Relaxed surfaces of NbWS4 (Pmmn)

Miller indices refer to the conventional cell with roughly a = 3.3 Å, b = 12.2 Å, c = 5.7 Å. A slab's termination, or an adsorbate's site, needn't be the most stable one. Unless it was free, the lattice is the bulk crystal's, which may come from another functional.

A (010) slab (2 Nb, 8 S and 2 W atoms), relaxed in r2SCAN+rVV10:
12
Lattice="3.26 0 0 0 5.6553 0 0 0 24.0467" pbc="T T F"
S 0.815 0.51 7.381
S 2.445 3.273 7.422
Nb 2.445 5.225 8.95
W 0.815 2.336 8.952
S 0.815 0.508 10.514
S 2.445 3.274 10.477
S 2.445 5.147 13.532
S 0.815 2.381 13.57
Nb 0.815 0.43 15.097
W 2.445 3.32 15.094
S 0.815 2.382 16.624
S 2.445 5.146 16.666
